Relaxed point defects in SnGe9 (P21)

Each is one defect in a periodic cell, named by the atoms that it adds and removes. Nearby atoms may have rearranged, and its site needn't be the most stable one. Unless it was free, the lattice is the bulk crystal's, which may come from another functional.

One Sn vacancy (Ge54Sn5, charge -2), loosely relaxed in r2SCAN+rVV10:
59
Lattice="7.0006 -6.6801 -0.0006 -3.5019 0 10.1097 -7.0006 -13.3602 0.0006" pbc="T T T"
Ge 4.617 -9.62 0.019
Ge -2.461 -7.164 0.024
Ge -4.535 -12.91 0.059
Ge 4.627 -7.163 0.16
Ge 1.107 -13.617 1.927
Ge -1.258 -12.934 1.873
Ge -1.307 -17.116 1.998
Sn 1.153 -16.249 2.026
Ge -1.324 -10.465 2.003
Sn 1.148 -9.61 2.014
Ge 1.157 -6.966 2.015
Ge -1.245 -6.281 2.017
Ge -1.3 -3.81 2.038
Sn 1.16 -2.908 2.02
Ge -1.183 -19.59 2.109
Ge -5.821 -13.628 2.079
Ge -2.333 -13.779 3.948
Ge 2.317 -12.949 3.994
Ge -2.33 -16.268 4.059
Ge -2.352 -9.624 4.081
Ge -2.371 -7.138 4.051
Ge 2.394 -6.235 4.065
Ge -2.327 -2.917 4.102
Ge -4.647 -12.967 4.194
Ge -4.631 -10.492 4.19
Ge 2.389 -10.48 4.166
Ge 4.746 -7.103 4.162
Ge 2.386 -3.757 4.194
Ge 1.08 -13.874 5.94
Ge -1.214 -12.988 6.039
Ge 1.116 -7.141 5.959
Ge -1.164 -6.252 6.032
Ge -1.144 -17.145 6.078
Ge -5.807 -16.184 6.149
Ge -1.147 -10.498 6.054
Ge 1.138 -9.6 6.096
Ge -1.092 -3.755 6.061
Ge -7.973 -12.955 6.174
Ge -5.826 -9.666 6.179
Ge -5.539 -13.684 6.457
Ge -2.784 -13.67 7.902
Ge -2.336 -16.172 8.015
Ge -2.445 -9.663 8.01
Ge -4.619 -17.055 8.141
Ge -4.656 -10.896 8.129
Ge -2.211 -7.185 8.066
Sn 2.349 -6.294 8.116
Sn -4.654 -6.244 8.052
Ge -4.631 -3.621 8.106
Ge -2.285 -2.905 8.059
Ge -9.18 -13.802 8.15
Ge -5.668 -13.579 9.66
Ge -1.302 -12.976 9.916
Ge -1.158 -10.502 9.939
Ge -8.133 -10.439 9.988
Ge -5.824 -9.63 9.999
Ge -1.063 -3.783 9.99
Ge -5.839 -16.111 10.07
Ge -1.139 -6.252 10.092

One Sn vacancy (Ge54Sn5, charge -4), loosely relaxed in r2SCAN+rVV10:
59
Lattice="7.0006 -6.6801 -0.0006 -3.5019 0 10.1097 -7.0006 -13.3602 0.0006" pbc="T T T"
Ge 4.626 -9.609 0.006
Ge -2.449 -7.165 0.07
Ge 4.619 -7.146 0.135
Ge -1.262 -12.968 1.928
Ge -1.314 -17.124 1.991
Sn 1.164 -16.257 2.02
Ge -5.8 -13.607 2.013
Ge 1.119 -13.609 1.965
Ge -1.33 -10.483 2.002
Sn 1.146 -9.621 2.006
Ge 1.13 -6.975 2.015
Ge -1.24 -6.28 2.048
Ge -1.29 -3.803 2.029
Sn 1.173 -2.892 2.02
Ge -1.174 -19.603 2.084
Ge -2.344 -13.763 4.01
Ge -4.691 -6.29 4.03
Ge 2.382 -6.232 4.033
Ge -2.323 -16.267 4.069
Ge -4.689 -12.988 4.149
Ge -2.348 -9.637 4.079
Ge -2.373 -7.141 4.068
Ge 4.712 -7.095 4.125
Ge -2.332 -2.918 4.085
Ge -4.643 -10.493 4.174
Ge 2.386 -10.49 4.165
Ge 2.381 -3.752 4.195
Ge 1.125 -7.135 5.945
Ge 1.058 -13.859 5.968
Ge -1.161 -6.254 6.041
Ge -1.087 -3.756 6.041
Ge -1.139 -17.136 6.052
Ge -5.812 -16.154 6.14
Ge -7.986 -12.959 6.088
Ge -1.259 -13.013 6.115
Ge -1.156 -10.509 6.057
Ge 1.135 -9.605 6.093
Ge -5.808 -9.661 6.193
Ge -5.561 -13.617 6.444
Ge -2.31 -16.168 8.017
Ge -2.83 -13.657 8.019
Ge -2.428 -9.667 8.022
Ge -2.281 -2.899 8.035
Ge -4.618 -17.031 8.109
Ge -9.166 -13.784 8.094
Ge -4.666 -10.842 8.118
Ge -2.209 -7.181 8.07
Sn -4.665 -6.259 8.078
Sn 2.355 -6.28 8.1
Ge -4.626 -3.624 8.104
Ge -5.593 -13.596 9.714
Ge -1.144 -10.515 9.944
Ge -1.27 -13.004 9.952
Ge -8.135 -10.457 9.956
Ge -5.821 -9.636 10.022
Ge -1.071 -3.776 9.982
Ge -5.827 -16.136 10.076
Ge -7.997 -12.939 10.106
Ge -1.16 -6.255 10.1

One Sn vacancy (Ge54Sn5, charge -3, atomic moments summing to 0.7 μB), loosely relaxed in r2SCAN+rVV10:
59
Lattice="7.0006 -6.6801 -0.0006 -3.5019 0 10.1097 -7.0006 -13.3602 0.0006" pbc="T T T"
Ge -4.521 -12.923 0.029
Ge 4.622 -9.615 0.014
Ge -2.455 -7.165 0.045
Ge 4.621 -7.155 0.15
Ge 1.114 -13.613 1.94
Ge -1.259 -12.952 1.893
Ge -1.311 -17.119 1.996
Sn 1.158 -16.252 2.024
Ge -1.327 -10.474 2.003
Sn 1.147 -9.614 2.01
Ge 1.145 -6.969 2.015
Ge -1.242 -6.282 2.032
Ge -1.296 -3.808 2.036
Sn 1.165 -2.9 2.021
Ge -1.178 -19.596 2.098
Ge -5.811 -13.618 2.052
Ge -2.336 -13.773 3.973
Ge 2.312 -12.961 4.008
Ge -2.326 -16.269 4.067
Ge -2.35 -9.629 4.079
Ge -2.372 -7.138 4.058
Ge 4.732 -7.1 4.146
Ge 2.391 -6.234 4.05
Ge -2.331 -2.918 4.095
Ge -4.663 -12.975 4.174
Ge -4.637 -10.49 4.183
Ge 2.385 -10.486 4.165
Ge 2.383 -3.754 4.195
Ge 1.072 -13.87 5.951
Ge 1.12 -7.138 5.951
Ge -1.163 -6.253 6.036
Ge -1.14 -17.141 6.067
Ge -5.81 -16.17 6.145
Ge -7.977 -12.958 6.137
Ge -1.23 -12.999 6.066
Ge -1.151 -10.502 6.054
Ge 1.137 -9.603 6.095
Ge -1.091 -3.754 6.052
Ge -5.815 -9.667 6.19
Ge -5.542 -13.653 6.456
Ge -2.323 -16.17 8.015
Ge -2.796 -13.663 7.95
Ge -2.436 -9.667 8.015
Ge -2.285 -2.901 8.047
Ge -4.618 -17.042 8.125
Ge -9.177 -13.793 8.124
Ge -4.66 -10.872 8.13
Ge -2.211 -7.184 8.066
Sn -4.66 -6.251 8.063
Sn 2.349 -6.287 8.11
Ge -4.63 -3.623 8.107
Ge -5.639 -13.583 9.682
Ge -1.283 -12.986 9.93
Ge -1.152 -10.505 9.942
Ge -8.136 -10.446 9.972
Ge -5.824 -9.634 10.013
Ge -1.069 -3.779 9.986
Ge -5.835 -16.122 10.073
Ge -1.151 -6.254 10.095

One Ge vacancy (Ge53Sn6, charge -2), loosely relaxed in r2SCAN+rVV10:
59
Lattice="7.0006 -6.6801 -0.0006 -3.5019 0 10.1097 -7.0006 -13.3602 0.0006" pbc="T T T"
Ge -2.376 -16.197 0.002
Ge 4.66 -9.576 0.04
Ge 2.375 -6.288 0.022
Ge -2.396 -7.147 0.116
Ge 4.665 -7.117 0.204
Ge -5.703 -13.437 1.516
Sn 1.196 -16.297 1.904
Ge 1.04 -13.659 1.902
Ge -1.38 -12.96 1.884
Ge -1.336 -10.487 1.992
Sn 1.133 -9.617 2.034
Ge 1.138 -6.99 2.034
Sn 1.168 -2.755 1.996
Ge -1.29 -17.139 2.053
Ge -1.21 -6.245 2.074
Ge -1.248 -3.78 2.051
Ge -1.098 -19.614 2.176
Ge -4.712 -12.951 3.852
Ge -2.394 -13.787 3.985
Ge 2.297 -12.961 3.96
Ge -2.342 -16.273 4.089
Ge -4.641 -10.482 4.131
Ge -2.354 -9.622 4.071
Ge -2.359 -7.129 4.079
Ge 4.651 -7.115 4.149
Ge 2.347 -6.243 4.057
Ge 2.377 -3.77 4.132
Ge -2.338 -2.924 4.1
Ge 2.384 -10.494 4.168
Ge -5.86 -13.795 5.86
Ge 1.1 -13.835 5.929
Ge -1.194 -12.953 5.987
Ge -1.131 -10.469 6.036
Ge 1.185 -7.118 6.042
Ge -1.157 -17.172 6.087
Ge -5.813 -16.267 6.092
Ge -5.858 -9.627 6.09
Ge 1.171 -9.593 6.117
Ge -1.137 -6.252 6.073
Ge -1.119 -3.764 6.076
Ge -8.156 -12.986 6.192
Ge -2.316 -9.6 8.026
Ge -2.248 -16.335 8.147
Ge -2.231 -13.859 8.053
Sn -4.714 -12.973 8.111
Ge -4.656 -10.329 8.132
Ge -2.209 -7.142 8.099
Sn -4.669 -6.238 8.084
Ge -4.592 -3.602 8.134
Ge -2.249 -2.835 8.081
Ge -4.612 -16.999 8.153
Sn 2.53 -6.284 8.21
Ge -8.862 -13.731 8.512
Ge -6.419 -13.717 10.041
Ge -8.101 -10.99 10.028
Ge -1.116 -10.454 9.98
Ge -1.11 -3.846 10.026
Ge -1.163 -12.909 10.063
Ge -5.996 -9.613 10.1

One Ge vacancy (Ge53Sn6, charge -4), loosely relaxed in r2SCAN+rVV10:
59
Lattice="7.0006 -6.6801 -0.0006 -3.5019 0 10.1097 -7.0006 -13.3602 0.0006" pbc="T T T"
Ge -2.496 -9.635 0.004
Ge 4.658 -9.577 0.013
Ge 2.375 -6.274 0.007
Ge -2.961 -13.693 0.094
Ge -2.386 -7.159 0.126
Ge 4.672 -7.104 0.15
Ge -5.627 -13.445 1.552
Sn 1.188 -16.304 1.915
Ge -1.298 -13.006 1.926
Ge -1.306 -17.157 2.006
Ge 1.09 -13.658 1.984
Ge -1.33 -10.515 1.994
Sn 1.125 -9.605 2.024
Ge 1.133 -6.97 2.012
Ge -1.249 -3.771 2.034
Sn 1.185 -2.767 1.989
Ge -1.068 -19.638 2.111
Ge -1.221 -6.248 2.088
Ge -4.709 -12.978 3.889
Ge -2.373 -13.774 4.027
Ge -4.666 -6.284 4.01
Ge 2.352 -6.246 4.035
Ge -2.322 -16.275 4.074
Ge -4.641 -10.491 4.121
Ge -2.348 -9.634 4.061
Ge -2.352 -7.136 4.1
Ge 4.662 -7.089 4.078
Ge 2.377 -3.765 4.128
Ge -2.334 -2.909 4.077
Ge 2.388 -10.485 4.16
Ge -5.877 -13.769 5.911
Ge 1.099 -13.84 5.95
Ge -1.201 -12.979 6.048
Ge -1.139 -10.486 6.034
Ge 1.177 -7.113 6.015
Ge -1.165 -17.163 6.058
Ge -5.822 -16.254 6.096
Ge -8.207 -12.993 6.143
Ge -5.85 -9.639 6.091
Ge 1.159 -9.597 6.105
Ge -1.118 -6.245 6.064
Ge -1.133 -3.754 6.061
Ge -2.321 -9.611 8.025
Ge -4.633 -16.997 8.121
Ge -2.263 -16.323 8.128
Ge -2.267 -13.842 8.101
Ge -4.667 -10.343 8.138
Ge -2.196 -7.142 8.083
Sn -4.664 -6.254 8.098
Sn 2.538 -6.288 8.146
Ge -4.599 -3.618 8.113
Ge -2.271 -2.811 8.054
Sn -4.771 -12.997 8.2
Ge -8.875 -13.675 8.491
Ge -8.142 -10.943 9.982
Ge -1.118 -10.467 9.986
Ge -1.113 -3.819 9.98
Ge -5.866 -16.18 10.107
Ge -1.157 -12.933 10.107

One Ge vacancy (Ge53Sn6, charge -1, atomic moments summing to 0.7 μB), loosely relaxed in r2SCAN+rVV10:
59
Lattice="7.0006 -6.6801 -0.0006 -3.5019 0 10.1097 -7.0006 -13.3602 0.0006" pbc="T T T"
Ge -2.403 -16.204 0.016
Ge -2.504 -9.614 0.003
Ge 4.658 -9.581 0.034
Ge 2.363 -6.295 0.013
Ge -2.391 -7.149 0.113
Ge 4.655 -7.129 0.183
Ge -5.662 -13.472 1.565
Sn 1.21 -16.294 1.902
Ge 1.059 -13.658 1.903
Ge -1.364 -12.958 1.894
Ge -1.278 -17.132 2.042
Ge -1.334 -10.489 1.994
Sn 1.132 -9.616 2.032
Ge 1.137 -6.994 2.026
Ge -1.263 -3.78 2.049
Sn 1.166 -2.777 1.993
Ge -1.099 -19.602 2.12
Ge -1.212 -6.242 2.072
Ge -4.682 -12.938 3.882
Ge -2.374 -13.792 3.998
Ge 2.299 -12.958 3.97
Ge 2.358 -6.238 4.033
Ge -2.334 -16.275 4.091
Ge -4.632 -10.475 4.136
Ge -2.344 -9.619 4.071
Ge -2.355 -7.13 4.074
Ge 4.674 -7.117 4.13
Ge 2.382 -3.769 4.13
Ge -2.341 -2.92 4.098
Ge 2.375 -10.492 4.167
Ge -5.874 -13.8 5.87
Ge 1.107 -13.835 5.939
Ge -1.189 -12.948 6.004
Ge -1.136 -10.468 6.041
Ge 1.193 -7.118 6.021
Ge -1.157 -17.166 6.094
Ge -5.824 -16.266 6.085
Ge -5.858 -9.623 6.091
Ge 1.171 -9.59 6.117
Ge -1.134 -6.249 6.063
Ge -1.13 -3.763 6.075
Ge -8.168 -12.973 6.186
Ge -2.316 -9.603 8.031
Ge -4.623 -16.986 8.149
Ge -2.234 -13.855 8.068
Sn -4.727 -12.962 8.116
Ge -4.665 -10.326 8.139
Ge -2.201 -7.151 8.085
Sn -4.66 -6.238 8.086
Ge -4.597 -3.605 8.132
Ge -2.259 -2.831 8.079
Ge -2.252 -16.326 8.159
Sn 2.507 -6.271 8.196
Ge -8.885 -13.727 8.515
Ge -8.102 -11.016 10.013
Ge -1.12 -10.451 9.983
Ge -1.126 -3.861 10.013
Ge -6.423 -13.725 10.077
Ge -1.154 -12.899 10.065

One Ge vacancy (Ge53Sn6, charge -3, atomic moments summing to 0.7 μB), loosely relaxed in r2SCAN+rVV10:
59
Lattice="7.0006 -6.6801 -0.0006 -3.5019 0 10.1097 -7.0006 -13.3602 0.0006" pbc="T T T"
Ge -2.368 -16.192 0.001
Ge -2.941 -13.709 0.002
Ge -2.493 -9.624 0
Ge 4.659 -9.579 0.027
Ge 2.372 -6.28 0.016
Ge -2.393 -7.153 0.119
Ge 4.664 -7.114 0.179
Ge -5.672 -13.44 1.53
Sn 1.195 -16.297 1.912
Ge 1.063 -13.655 1.935
Ge -1.342 -12.982 1.9
Ge -1.293 -17.147 2.031
Ge -1.331 -10.5 1.995
Sn 1.131 -9.612 2.032
Ge 1.136 -6.982 2.024
Ge -1.25 -3.778 2.045
Sn 1.176 -2.762 1.995
Ge -1.086 -19.625 2.142
Ge -1.215 -6.249 2.08
Ge -4.713 -12.962 3.864
Ge -2.386 -13.78 4.002
Ge 2.314 -12.962 3.981
Ge 2.349 -6.243 4.048
Ge -2.331 -16.274 4.082
Ge -4.64 -10.484 4.128
Ge -2.349 -9.628 4.068
Ge -2.358 -7.132 4.087
Ge 4.655 -7.103 4.113
Ge 2.377 -3.767 4.133
Ge -2.335 -2.918 4.091
Ge 2.388 -10.489 4.167
Ge -5.865 -13.784 5.882
Ge 1.099 -13.837 5.936
Ge -1.197 -12.965 6.013
Ge -1.134 -10.476 6.037
Ge 1.18 -7.114 6.03
Ge -1.16 -17.167 6.073
Ge -5.819 -16.262 6.098
Ge -5.853 -9.633 6.093
Ge 1.166 -9.593 6.113
Ge -1.13 -6.251 6.069
Ge -1.127 -3.761 6.072
Ge -8.178 -12.99 6.164
Ge -2.318 -9.604 8.027
Ge -4.62 -16.998 8.139
Ge -2.253 -16.332 8.142
Ge -2.247 -13.854 8.07
Ge -4.66 -10.336 8.137
Ge -2.205 -7.14 8.092
Sn -4.669 -6.245 8.09
Ge -4.593 -3.609 8.125
Ge -2.258 -2.822 8.07
Sn -4.739 -12.986 8.151
Sn 2.531 -6.286 8.182
Ge -8.868 -13.7 8.499
Ge -8.12 -10.969 10.011
Ge -1.117 -10.46 9.984
Ge -1.111 -3.831 10.006
Ge -1.16 -12.92 10.078

One interstitial Sn atom (Ge54Sn7, charge +2), relaxed in r2SCAN+rVV10:
61
Lattice="7.0006 -6.6801 -0.0006 -3.5019 0 10.1097 -7.0006 -13.3602 0.0006" pbc="T T T"
Ge -2.353 -16.293 0.004
Ge 2.483 -13 0
Sn 0.008 -11.671 0.035
Ge -2.384 -9.624 0.021
Ge 4.785 -9.535 0.028
Ge -2.394 -13.832 0.117
Ge -2.251 -7.181 0.115
Ge 4.65 -7.09 0.117
Ge -1.301 -17.146 2.031
Sn 1.151 -16.283 2.011
Ge -5.866 -13.652 1.965
Ge 1.147 -6.926 1.983
Sn 1.174 -2.917 2.02
Ge 1.169 -13.666 2.057
Sn 1.192 -9.542 2.099
Ge -1.192 -6.256 2.1
Ge 5.806 -6.239 2.087
Ge -1.274 -3.799 2.06
Ge -1.269 -12.995 2.207
Ge -1.361 -10.436 2.171
Ge -4.678 -12.934 3.978
Ge 4.623 -7.128 4.04
Ge 2.338 -6.277 4.008
Ge -4.639 -6.234 4.047
Ge -2.359 -16.332 4.076
Ge -2.356 -7.09 4.088
Ge 2.376 -3.828 4.146
Ge -2.327 -2.919 4.081
Ge -2.429 -13.863 4.174
Ge -4.641 -10.478 4.163
Ge 2.405 -10.463 4.209
Ge -2.399 -9.552 4.195
Ge -5.991 -13.898 5.782
Ge 1.106 -13.802 5.941
Ge 1.12 -7.129 5.937
Ge -1.181 -17.18 6.023
Ge -8.218 -12.961 6.016
Ge -5.926 -9.568 6.017
Ge -1.144 -6.255 6.038
Ge -1.137 -3.789 6.032
Ge -5.844 -16.333 6.077
Ge -1.161 -12.935 6.055
Ge -1.116 -10.47 6.056
Ge 1.16 -9.58 6.118
Sn -4.764 -13.04 7.896
Ge -2.303 -16.305 8.017
Ge -4.688 -10.297 7.993
Ge -2.273 -9.582 8.031
Ge -2.274 -2.922 8.018
Ge -4.639 -16.983 8.103
Ge -9.207 -13.829 8.061
Ge -2.197 -13.842 8.064
Ge -2.181 -7.118 8.072
Sn -4.632 -6.243 8.066
Sn 2.349 -6.245 8.069
Ge -4.606 -3.622 8.099
Ge -8.151 -10.492 9.976
Ge -0.975 -10.419 10.007
Ge -1.123 -3.795 9.975
Ge -8.158 -12.94 10.079
Ge -1.13 -6.255 10.097

One interstitial Sn atom (Ge54Sn7, charge +4), relaxed in r2SCAN+rVV10:
61
Lattice="7.0006 -6.6801 -0.0006 -3.5019 0 10.1097 -7.0006 -13.3602 0.0006" pbc="T T T"
Ge -4.644 -12.971 0.003
Ge -2.415 -13.92 0.061
Ge 4.628 -7.059 0.097
Ge -2.382 -6.959 0.064
Ge -1.352 -17.169 2.04
Sn 1.125 -16.356 2.02
Ge 1.18 -13.748 1.99
Ge -5.864 -13.59 2.007
Ge -1.321 -10.958 1.988
Sn 1.234 -9.8 2.016
Ge 1.169 -6.772 2.006
Ge -1.307 -3.311 2.041
Sn 1.245 -2.842 2.03
Ge -1.215 -13.378 2.097
Sn -1.237 -8.328 2.13
Ge 5.783 -6.258 2.101
Ge -1.174 -5.709 2.067
Ge -4.665 -12.962 4.027
Ge 2.263 -12.933 4.009
Ge -2.374 -16.361 4.113
Ge -2.414 -13.898 4.142
Ge -2.392 -9.844 4.122
Ge 4.65 -7.054 4.124
Ge -2.37 -6.862 4.122
Ge 2.357 -6.25 4.085
Ge -4.707 -10.508 4.177
Ge 2.409 -10.465 4.246
Ge 2.338 -3.795 4.196
Ge -2.362 -2.827 4.167
Ge -5.895 -13.812 5.949
Ge 1.095 -13.835 5.946
Ge -1.166 -12.972 6.033
Ge 1.148 -7.154 5.972
Ge -1.15 -17.158 6.061
Ge -5.85 -16.255 6.121
Ge -8.144 -12.929 6.089
Ge -1.094 -10.501 6.079
Ge -5.884 -9.597 6.106
Ge 1.156 -9.599 6.134
Ge -1.081 -6.24 6.096
Ge -1.123 -3.763 6.058
Ge -2.319 -16.281 8.025
Ge -2.316 -9.604 7.999
Sn -4.605 -6.24 8.014
Ge -2.303 -2.914 8.029
Ge -4.64 -16.996 8.097
Ge -9.193 -13.833 8.085
Ge -2.202 -13.832 8.058
Sn -4.655 -12.966 8.093
Ge -4.625 -10.335 8.055
Ge -2.189 -7.162 8.054
Sn 2.382 -6.237 8.08
Ge -4.621 -3.62 8.128
Ge -1.091 -10.48 9.904
Ge -8.194 -10.515 9.978
Ge 1.12 -9.489 10.048
Ge -1.143 -6.252 10.046
Ge -1.165 -3.805 9.972
Ge -5.884 -16.361 10.094
Ge -1.218 -12.944 10.096
Ge -5.884 -9.788 10.071

One interstitial Sn atom (Ge54Sn7, charge -2), loosely relaxed in r2SCAN+rVV10:
61
Lattice="7.0006 -6.6801 -0.0006 -3.5019 0 10.1097 -7.0006 -13.3602 0.0006" pbc="T T T"
Ge 2.482 -10.25 0.04
Ge -2.367 -13.92 0.067
Ge -2.331 -7.105 0.15
Ge 4.7 -7.114 0.07
Sn -0.173 -11.131 0.585
Ge -1.272 -17.137 2.022
Ge -5.808 -13.613 1.99
Ge 1.203 -13.643 1.986
Ge 1.166 -6.919 1.968
Ge -1.257 -3.717 2.005
Sn 1.205 -2.891 1.988
Ge -1.16 -19.595 2.057
Sn 1.199 -16.276 2.081
Ge -1.264 -13.14 2.119
Ge -2.689 -11.019 2.091
Ge -1.152 -6.158 2.088
Sn 0.663 -9.397 2.575
Ge -1.797 -9.52 3.87
Ge -4.668 -12.823 4.022
Ge -2.326 -7.101 4.02
Ge 4.661 -7.096 4.04
Ge -4.632 -6.244 4.03
Ge 2.364 -6.241 3.987
Ge -2.328 -2.891 4.037
Ge -2.325 -16.317 4.081
Ge 2.407 -3.792 4.136
Ge -2.421 -13.84 4.162
Ge 2.419 -10.465 4.174
Ge -4.424 -10.321 4.267
Ge -5.869 -13.807 5.899
Ge 1.115 -13.781 5.95
Ge 1.144 -7.164 5.902
Ge -1.171 -17.145 6.049
Ge -5.831 -16.268 6.037
Ge -8.142 -12.942 6.023
Ge -1.145 -12.909 6.047
Ge -1.084 -10.443 6.009
Ge -5.915 -9.544 6.04
Ge -1.126 -6.261 5.988
Ge -1.091 -3.793 5.953
Ge 1.234 -9.629 6.141
Ge -4.673 -17.009 8.047
Ge -2.384 -16.224 7.979
Ge -4.634 -10.267 7.997
Ge -2.214 -9.619 8.026
Ge -2.174 -7.158 8.009
Sn 2.391 -6.262 8.018
Ge -2.187 -2.931 7.968
Ge -9.153 -13.823 8.06
Ge -2.17 -13.768 8.09
Sn -4.646 -12.917 8.052
Sn -4.618 -6.243 8.093
Ge -4.504 -3.615 8.096
Ge -8.235 -10.442 9.911
Ge 1.291 -9.558 10.049
Ge -1.125 -3.858 9.951
Ge -5.865 -16.356 10.076
Ge -8.098 -12.905 10.091
Ge -1.07 -12.803 10.09
Ge -5.95 -9.565 10.06
Ge -1.109 -6.325 10.057

One interstitial Sn atom (Ge54Sn7, charge -4), loosely relaxed in r2SCAN+rVV10:
61
Lattice="7.0006 -6.6801 -0.0006 -3.5019 0 10.1097 -7.0006 -13.3602 0.0006" pbc="T T T"
Ge -2.34 -16.293 0.006
Ge -2.454 -13.838 0.038
Ge 4.654 -9.675 0.009
Ge 2.316 -6.302 0.145
Ge 4.584 -7.201 0.199
Ge 1.092 -13.587 1.856
Ge -1.343 -10.504 1.928
Ge -1.208 -17.137 2.004
Sn 1.27 -16.218 1.962
Ge -5.854 -13.643 1.979
Ge -1.278 -12.975 1.969
Sn 1.157 -9.645 1.998
Sn 1.185 -2.896 2.022
Ge 5.821 -6.253 2.087
Ge -1.264 -3.783 2.068
Ge 1.197 -6.997 2.162
Sn -2.801 -7.54 2.393
Ge -0.843 -5.992 3.007
Ge 2.338 -12.942 3.92
Ge -2.314 -16.303 4.042
Ge -2.387 -13.825 3.993
Ge -4.674 -12.98 3.996
Ge -4.583 -10.546 4.101
Ge 2.43 -10.497 4.143
Ge -2.297 -9.696 4.068
Ge 4.727 -7.097 4.111
Ge 2.473 -6.293 4.102
Ge 2.414 -3.826 4.146
Ge -2.317 -2.86 4.07
Ge -2.981 -7.677 5.456
Ge -1.014 -6.183 5.554
Ge 1.024 -13.79 5.837
Ge -5.876 -13.864 5.93
Ge -1.089 -17.149 6.006
Ge -1.258 -13.01 6.019
Ge -1.108 -10.54 6.042
Ge -5.78 -9.582 6.018
Ge 1.168 -7.167 5.96
Ge -1.128 -3.77 6.017
Ge -5.815 -16.319 6.086
Ge -8.129 -12.957 6.09
Ge 1.198 -9.632 6.078
Sn -4.441 -6.281 7.83
Ge -2.292 -16.312 7.985
Ge -2.283 -13.869 8.032
Sn -4.68 -12.931 8.045
Ge -4.56 -10.312 8.005
Ge -2.237 -9.492 7.976
Ge -1.89 -7.018 8.043
Ge -2.263 -2.953 8.044
Ge -4.629 -17.029 8.102
Ge -9.26 -13.846 8.077
Sn 2.274 -6.3 8.142
Ge -4.606 -3.655 8.095
Ge -1.068 -12.99 9.929
Ge -8.064 -10.478 9.916
Ge -1.15 -10.522 9.928
Ge -5.808 -9.543 9.945
Ge -5.717 -7.066 9.954
Ge -1.097 -3.848 10.017
Ge -8.189 -12.928 10.068

One interstitial Sn atom (Ge54Sn7, charge +1, atomic moments summing to 0.5 μB), relaxed in r2SCAN+rVV10:
61
Lattice="7.0006 -6.6801 -0.0006 -3.5019 0 10.1097 -7.0006 -13.3602 0.0006" pbc="T T T"
Ge -2.356 -16.285 0.007
Sn 0 -11.661 0.028
Ge -2.343 -9.632 0.006
Ge 4.759 -9.536 0.036
Ge -2.378 -13.824 0.108
Ge -2.234 -7.201 0.119
Ge 4.642 -7.089 0.119
Ge -1.285 -17.138 2.03
Sn 1.178 -16.28 2.003
Ge -5.861 -13.655 1.957
Ge 1.181 -13.662 2.036
Ge 1.137 -6.935 1.986
Sn 1.163 -2.923 2.028
Sn 1.164 -9.551 2.104
Ge -1.195 -6.259 2.116
Ge 5.811 -6.232 2.085
Ge -1.287 -3.81 2.065
Ge -1.255 -12.987 2.197
Ge -1.395 -10.452 2.179
Ge -4.675 -12.939 3.975
Ge 4.625 -7.134 4.037
Ge 2.337 -6.287 4.002
Ge -4.654 -6.23 4.049
Ge -2.356 -16.334 4.079
Ge -2.372 -7.085 4.1
Ge 2.377 -3.838 4.148
Ge -2.339 -2.928 4.089
Ge -2.42 -13.862 4.16
Ge -4.644 -10.486 4.168
Ge 2.387 -10.466 4.215
Ge -2.402 -9.548 4.215
Ge -5.986 -13.907 5.782
Ge 1.102 -13.802 5.947
Ge 1.119 -7.131 5.937
Ge -1.183 -17.188 6.029
Ge -8.212 -12.965 6.013
Ge -5.933 -9.574 6.006
Ge -1.143 -6.246 6.031
Ge -1.14 -3.788 6.039
Ge -5.843 -16.338 6.077
Ge -1.163 -12.93 6.054
Ge -1.123 -10.467 6.07
Ge 1.156 -9.583 6.129
Sn -4.743 -13.039 7.877
Ge -2.297 -16.298 8.019
Ge -4.685 -10.301 7.969
Ge -2.272 -9.572 8.034
Ge -2.282 -2.919 8.024
Ge -4.637 -16.971 8.108
Ge -9.209 -13.825 8.06
Ge -2.181 -13.833 8.071
Ge -2.181 -7.113 8.059
Sn -4.629 -6.242 8.067
Sn 2.346 -6.237 8.07
Ge -4.614 -3.619 8.112
Ge -8.123 -10.488 9.964
Ge -1.005 -10.419 10.009
Ge -1.126 -3.794 9.981
Ge -0.993 -12.978 10.103
Ge -8.145 -12.938 10.073
Ge -1.141 -6.256 10.098

One interstitial Sn atom (Ge54Sn7, charge +3, atomic moments summing to 0.7 μB), relaxed in r2SCAN+rVV10:
61
Lattice="7.0006 -6.6801 -0.0006 -3.5019 0 10.1097 -7.0006 -13.3602 0.0006" pbc="T T T"
Ge -4.651 -12.968 0.005
Ge -2.413 -7.007 0.017
Ge -2.422 -13.917 0.063
Ge 4.622 -7.065 0.093
Ge -1.337 -17.167 2.041
Sn 1.14 -16.347 2.021
Ge 1.181 -13.734 1.983
Ge -5.866 -13.601 2.009
Ge -1.286 -10.928 2.003
Sn 1.307 -9.726 2.026
Ge 1.195 -6.827 2.004
Ge -1.313 -3.35 2.043
Sn 1.235 -2.85 2.031
Ge -1.217 -13.348 2.089
Sn -1.225 -8.335 2.117
Ge 5.781 -6.262 2.098
Ge -1.205 -5.749 2.067
Ge -4.666 -12.963 4.027
Ge 2.258 -12.943 4.019
Ge -2.364 -16.352 4.112
Ge -2.408 -13.89 4.137
Ge 4.64 -7.065 4.119
Ge 2.352 -6.237 4.075
Ge -4.698 -10.516 4.18
Ge -2.399 -9.786 4.163
Ge -2.405 -6.951 4.162
Ge 2.349 -3.79 4.191
Ge -2.356 -2.839 4.173
Ge 2.416 -10.489 4.252
Ge 1.085 -13.846 5.944
Ge -5.893 -13.807 5.95
Ge -1.176 -12.981 6.046
Ge 1.13 -7.15 5.956
Ge -1.149 -17.162 6.063
Ge -5.835 -16.25 6.119
Ge -8.148 -12.932 6.077
Ge -1.105 -10.511 6.089
Ge -5.876 -9.609 6.112
Ge 1.147 -9.594 6.123
Ge -1.098 -6.225 6.092
Ge -1.108 -3.754 6.062
Ge -2.312 -16.297 8.034
Ge -2.312 -9.591 8.011
Sn -4.615 -6.223 8.004
Ge -2.297 -2.899 8.024
Ge -4.638 -16.999 8.102
Ge -2.222 -13.851 8.061
Ge -9.198 -13.817 8.084
Sn -4.664 -12.962 8.095
Ge -4.621 -10.34 8.067
Ge -2.194 -7.149 8.058
Sn 2.367 -6.242 8.069
Ge -4.617 -3.605 8.109
Ge -1.088 -10.482 9.907
Ge -8.176 -10.523 9.983
Ge -5.892 -9.722 10.05
Ge 1.127 -9.501 10.044
Ge -1.167 -3.795 9.971
Ge -5.883 -16.356 10.099
Ge -1.22 -12.936 10.077
Ge -1.147 -6.24 10.051
